Relaxed surfaces of NiIn3Cu4Te8 (P-4)

Miller indices refer to the conventional cell with roughly a = 6.1 Å, c = 12.2 Å. A slab's termination, or an adsorbate's site, needn't be the most stable one. Unless it was free, the lattice is the bulk crystal's, which may come from another functional.

A (112) slab (24 Cu, 18 In, 6 Ni and 48 Te atoms), relaxed in r2SCAN with the first 48 atoms held:
96
Lattice="17.3241 0 0 -8.5781 15.0373 0 0 0 22.537" pbc="T T F"
In 6.469 1 4.984
In 10.842 8.519 4.984
Te 1.634 5.881 6.719
Te 6.225 6.027 6.676
Te 6.007 13.399 6.719
Te -6.726 13.546 6.676
In 1.972 1.322 6.837
Te 8.51 2.373 6.818
Te -0.489 2.496 6.753
Cu 3.938 4.888 6.815
Cu 8.493 4.874 6.795
In 6.345 8.841 6.837
Te -4.441 9.892 6.818
Te 3.884 10.015 6.753
Cu -4.458 12.393 6.795
Cu 8.311 12.406 6.815
Te 4.454 2.444 6.934
Te -2.28 5.982 6.864
Te 8.827 9.963 6.934
Te 2.093 13.501 6.864
Te 10.544 6.263 7.035
Te -2.407 13.782 7.035
Cu 14.996 0.817 7.091
Te 12.768 1.987 7.073
Cu 2.045 8.335 7.091
Te -0.183 9.506 7.073
Cu 10.507 0.923 7.182
Cu -2.444 8.441 7.182
In 12.715 4.682 7.707
In -0.236 12.2 7.707
Ni -0.475 4.695 8.134
Ni 3.898 12.214 8.134
Cu -0.079 2.551 9.491
Cu -2.181 6.285 9.526
In 2.061 6.337 9.453
In 6.502 6.273 9.544
Cu 4.294 10.069 9.491
In -6.449 13.792 9.544
Cu 2.192 13.804 9.526
In 6.434 13.856 9.453
In 8.761 2.447 9.638
Cu 4.329 2.506 9.554
Ni 13.039 2.478 9.594
Cu 10.922 6.222 9.616
In -4.19 9.966 9.638
Ni 0.088 9.997 9.594
Cu 8.702 10.025 9.554
Cu -2.029 13.74 9.616
Te 2.118 3.628 10.322
Te 15.116 3.783 10.254
Te 6.491 11.146 10.322
Te 2.165 11.302 10.254
Te 4.467 0.058 10.392
Te 8.84 7.576 10.392
Te 12.73 0.165 10.52
Te -0.222 7.684 10.52
Te -0.081 0.2 10.559
Te 6.369 3.667 10.605
Te 11.094 3.789 10.579
Te 13.045 7.307 10.612
Te 4.292 7.718 10.559
Te 10.742 11.186 10.605
Te -1.857 11.308 10.579
Te 0.094 14.825 10.612
Cu 12.908 0.036 13.073
Cu 10.793 3.769 13.138
Ni -4.254 7.499 13.094
Cu -0.043 7.555 13.073
Cu -2.158 11.288 13.138
Ni 0.119 15.018 13.094
In 2.2 3.769 13.205
Cu 6.517 3.759 13.189
In 15.096 3.752 13.15
Cu 4.306 7.478 13.171
Cu -6.434 11.278 13.189
In 2.145 11.27 13.15
In 6.573 11.287 13.205
Cu 8.679 14.996 13.171
In 8.707 7.442 13.257
In -4.244 14.961 13.257
Te 10.733 1.274 13.58
Te -2.218 8.793 13.58
Te 6.739 1.296 13.946
Te 11.112 8.815 13.946
Te 15.062 1.082 13.957
Te 12.788 5.173 13.974
Te 2.111 8.601 13.957
Te -0.163 12.692 13.974
Te 8.684 4.788 14.127
Te 4.509 5.071 14.065
Te -4.267 12.306 14.127
Te 8.882 12.59 14.065
Te 1.983 1.155 14.229
Te -0.045 5.211 14.15
Te 6.357 8.673 14.229
Te 4.328 12.729 14.15

A (112) slab with H added as an adsorbate (24 Cu, 1 H, 18 In, 6 Ni and 48 Te atoms, net moment 0.1 μB), relaxed in r2SCAN with the first 48 atoms held:
97
Lattice="-8.5781 15.0373 0 -17.3241 0 0 0 0 22.537" pbc="T T F"
In -10.855 1 4.984
In -6.482 8.519 4.984
Te -15.69 5.881 6.719
Te -11.099 6.027 6.676
Te -11.317 13.399 6.719
Te -24.05 13.546 6.676
In -15.352 1.322 6.837
Te -8.814 2.373 6.818
Te -17.814 2.496 6.753
Cu -13.386 4.888 6.815
Cu -8.831 4.874 6.795
In -10.979 8.841 6.837
Te -21.765 9.892 6.818
Te -13.441 10.015 6.753
Cu -21.783 12.393 6.795
Cu -9.013 12.406 6.815
Te -12.87 2.444 6.934
Te -19.604 5.982 6.864
Te -8.497 9.963 6.934
Te -15.231 13.501 6.864
Te -6.78 6.263 7.035
Te -19.731 13.782 7.035
Cu -2.328 0.817 7.091
Te -4.556 1.987 7.073
Cu -15.279 8.335 7.091
Te -17.507 9.506 7.073
Cu -6.817 0.923 7.182
Cu -19.768 8.441 7.182
In -4.609 4.682 7.707
In -17.56 12.2 7.707
Ni -17.799 4.695 8.134
Ni -13.426 12.214 8.134
Cu -17.403 2.551 9.491
Cu -19.505 6.285 9.526
In -15.263 6.337 9.453
In -10.822 6.273 9.544
Cu -13.03 10.069 9.491
In -23.773 13.792 9.544
Cu -15.132 13.804 9.526
In -10.89 13.856 9.453
In -8.563 2.447 9.638
Cu -12.995 2.506 9.554
Ni -4.285 2.478 9.594
Cu -6.402 6.222 9.616
In -21.514 9.966 9.638
Ni -17.236 9.997 9.594
Cu -8.622 10.025 9.554
Cu -19.353 13.74 9.616
Te -15.204 3.621 10.318
Te -2.207 3.784 10.261
Te -10.834 11.146 10.323
Te -15.159 11.303 10.257
Te -12.857 0.06 10.397
Te -8.487 7.575 10.398
Te -4.595 0.166 10.521
Te -17.542 7.68 10.521
Te -17.405 0.198 10.561
Te -10.948 3.67 10.593
Te -6.232 3.79 10.584
Te -4.279 7.307 10.608
Te -13.032 7.718 10.55
Te -6.583 11.186 10.603
Te -19.18 11.307 10.58
Te -17.232 14.827 10.613
Cu -4.417 0.038 13.075
Cu -6.548 3.775 13.141
Ni -21.582 7.493 13.094
Cu -17.383 7.565 13.076
Cu -19.494 11.29 13.135
Ni -17.184 15.001 13.105
In -15.331 3.662 13.174
Cu -10.712 3.682 13.174
In -2.272 3.743 13.157
Cu -13.036 7.618 13.159
In -15.189 11.275 13.155
In -10.762 11.295 13.207
Cu -6.447 11.273 13.185
Cu -8.651 14.981 13.173
In -8.618 7.438 13.265
In -21.534 14.947 13.26
Te -6.58 1.285 13.59
Te -19.556 8.798 13.583
Te -12.853 5.055 13.751
Te -6.217 8.813 13.947
Te -2.261 1.078 13.961
Te -10.57 1.257 14.01
Te -4.555 5.175 13.987
Te -15.244 8.622 13.995
Te -17.497 12.677 13.984
Te -21.606 12.298 14.127
Te -8.452 12.58 14.071
Te -8.637 4.795 14.168
Te -17.418 5.223 14.175
Te -10.963 8.688 14.245
Te -13.006 12.732 14.151
Te -15.334 1.106 14.262
H -13.049 5.001 15.406
